Relaxed crystal structures

Zr4CN3 (P63/mmc), relaxed in r2SCAN:
{"group": "P6_3/mmc", "cell": {"a": 6.485, "c": 10.812}, "sites": [["Zr", "2a", 0, 0, 0], ["Zr", "6g", 0.5, 0, 0], ["Zr", "2d", "2/3", "1/3", 0.25], ["Zr", "6h", 0.1658, 0.3316, 0.25], ["C", "4f", "1/3", "2/3", 0.1212], ["N", "12k", 0.8331, 0.6662, 0.1196]]}

CuZr16CN14 (P3m1), no spin, relaxed in r2SCAN:
{"group": "P3m1", "cell": {"a": 6.537, "c": 10.789}, "sites": [["Zr", "1a", 0, 0, 0], ["Zr", "1a", 0, 0, 0.503], ["Zr", "3d", 0.5051, 0.4949, 0.9921], ["Zr", "3d", 0.4986, 0.5014, 0.4984], ["Zr", "1c", "2/3", "1/3", 0.2456], ["Zr", "3d", 0.1525, 0.8475, 0.2569], ["Zr", "1b", "1/3", "2/3", 0.7514], ["Zr", "3d", 0.8341, 0.1659, 0.7491], ["Cu", "1b", "1/3", "2/3", 0.1397], ["C", "1b", "1/3", "2/3", 0.3743], ["N", "3d", 0.8333, 0.1667, 0.1173], ["N", "3d", 0.8293, 0.1707, 0.3837], ["N", "1c", "2/3", "1/3", 0.6201], ["N", "1c", "2/3", "1/3", 0.876], ["N", "3d", 0.1664, 0.8336, 0.6194], ["N", "3d", 0.1644, 0.8356, 0.8792]]}
